Relaxed surfaces of NiPd5 (Cmmm)

Miller indices refer to the conventional cell with roughly a = 3.9 Å, b = 11.6 Å, c = 3.8 Å. A slab's termination, or an adsorbate's site, needn't be the most stable one. Unless it was free, the lattice is the bulk crystal's, which may come from another functional.

A (131) slab (6 Ni and 30 Pd atoms, net moment 17.2 μB), relaxed in r2SCAN:
36
Lattice="5.4717 0 0 1.4201 7.0961 0 0 0 25.5067" pbc="T T F"
Pd 2.763 0.035 7.197
Pd 1.417 2.335 7.205
Pd 4.146 2.326 7.216
Pd 2.781 4.797 7.169
Pd 5.555 4.782 7.172
Ni 0.026 0.002 7.288
Ni 2.796 1.583 9.362
Pd 5.53 1.597 9.417
Pd 4.185 3.935 9.438
Pd 2.829 6.324 9.423
Pd 5.559 6.346 9.415
Pd 1.432 3.917 9.455
Pd 1.447 0.84 11.597
Pd 4.172 0.828 11.614
Pd 2.822 3.157 11.61
Ni 5.561 3.17 11.628
Pd 1.472 5.5 11.679
Pd 4.199 5.485 11.705
Pd 1.476 2.431 13.827
Pd 4.22 2.446 13.802
Pd 2.828 0.007 13.893
Ni 2.859 4.761 13.878
Pd 5.598 4.774 13.897
Pd 1.501 7.091 13.91
Pd 2.861 1.586 16.092
Pd 5.59 1.607 16.084
Pd 1.516 4.015 16.052
Pd 4.234 3.996 16.069
Pd 2.89 6.335 16.09
Ni 5.624 6.349 16.144
Ni 1.502 0.833 18.219
Pd 4.237 0.8 18.31
Pd 2.864 3.149 18.335
Pd 5.639 3.135 18.338
Pd 1.531 5.596 18.302
Pd 4.274 5.605 18.29

A (010) slab (4 Ni and 20 Pd atoms, net moment 10.6 μB), relaxed in r2SCAN:
24
Lattice="5.4717 0 0 0.0849 5.471 0 0 0 23.8564" pbc="T T F"
Pd 1.391 1.366 7.18
Pd 4.112 1.381 7.195
Pd 1.419 4.116 7.195
Pd 4.169 4.101 7.18
Pd 0.061 2.717 9.046
Ni 2.808 2.706 9.022
Ni 0.114 5.441 9.022
Pd 2.839 5.452 9.046
Pd 1.415 1.342 10.933
Pd 4.161 1.331 10.91
Pd 1.467 4.067 10.91
Pd 4.193 4.077 10.933
Pd 0.074 2.703 12.924
Pd 2.8 2.713 12.946
Pd 0.107 5.449 12.946
Pd 2.853 5.439 12.924
Pd 1.428 1.328 14.81
Ni 4.153 1.339 14.835
Ni 1.46 4.075 14.835
Pd 4.207 4.063 14.81
Pd 0.098 2.679 16.676
Pd 2.849 2.664 16.661
Pd 0.155 5.4 16.661
Pd 2.877 5.414 16.676

A (151) slab (6 Ni and 30 Pd atoms, net moment 16.9 μB), relaxed in r2SCAN:
36
Lattice="5.4717 0 0 1.2502 8.946 0 0 0 24.253" pbc="T T F"
Pd 1.4 3.176 7.269
Pd 4.142 3.179 7.255
Pd 5.494 5.387 7.728
Ni 2.753 5.345 7.847
Pd 1.391 7.603 8.289
Pd 4.083 7.589 8.275
Pd 1.472 0.963 8.823
Pd 4.204 0.981 8.839
Pd 2.791 3.219 9.528
Ni 5.527 3.277 9.46
Pd 1.405 5.54 10.07
Pd 4.147 5.546 10.084
Pd 2.756 7.91 10.702
Pd 5.479 7.892 10.691
Ni 2.846 1.165 11.227
Pd 5.583 1.199 11.202
Pd 1.44 3.447 11.799
Pd 4.185 3.425 11.775
Pd 2.797 5.794 12.454
Pd 5.524 5.816 12.478
Ni 1.391 8.076 13.026
Pd 4.126 8.042 13.052
Pd 1.481 1.331 13.551
Pd 4.229 1.349 13.562
Pd 2.832 3.7 14.183
Pd 5.562 3.694 14.169
Pd 1.447 6.021 14.725
Ni 4.182 5.964 14.793
Pd 2.765 8.278 15.43
Pd 5.505 8.26 15.414
Pd 2.846 1.638 15.964
Pd 5.626 1.652 15.978
Ni 1.484 3.896 16.406
Pd 4.214 3.854 16.525
Pd 2.837 6.065 16.984
Pd 5.567 6.062 16.998

A (001) slab (6 Ni and 30 Pd atoms, net moment 16.1 μB), relaxed in r2SCAN with the first 12 atoms held:
36
Lattice="6.0863 0 0 -2.4007 7.2929 0 0 0 24.0274" pbc="T T F"
Ni 0 0 11.039
Pd 3.717 1.22 11.039
Pd 1.169 2.427 11.039
Ni -1.2 3.646 11.039
Pd 2.516 4.866 11.039
Pd -0.031 6.073 11.039
Pd 1.801 0.599 12.988
Pd -0.6 1.823 12.988
Pd 3.085 3.047 12.988
Pd 0.6 4.246 12.988
Pd -1.801 5.47 12.988
Pd 1.885 6.694 12.988
Pd 3.779 1.242 7.112
Pd 1.107 2.405 7.112
Pd 2.579 4.888 7.112
Pd -0.094 6.051 7.112
Ni 0 0 7.325
Ni -1.2 3.646 7.325
Pd 1.822 0.61 9.076
Pd -0.6 1.823 9.115
Pd 3.064 3.036 9.076
Pd 0.622 4.257 9.076
Pd -1.801 5.47 9.115
Pd 1.864 6.683 9.076
Pd 3.715 1.218 14.929
Pd 1.171 2.428 14.929
Pd 2.514 4.865 14.929
Pd -0.029 6.075 14.929
Ni 0 0 14.954
Ni -1.2 3.646 14.954
Pd 1.801 0.601 16.843
Pd 3.085 3.045 16.843
Pd 0.601 4.248 16.843
Pd 1.885 6.691 16.843
Pd -0.6 1.823 16.857
Pd -1.801 5.47 16.857
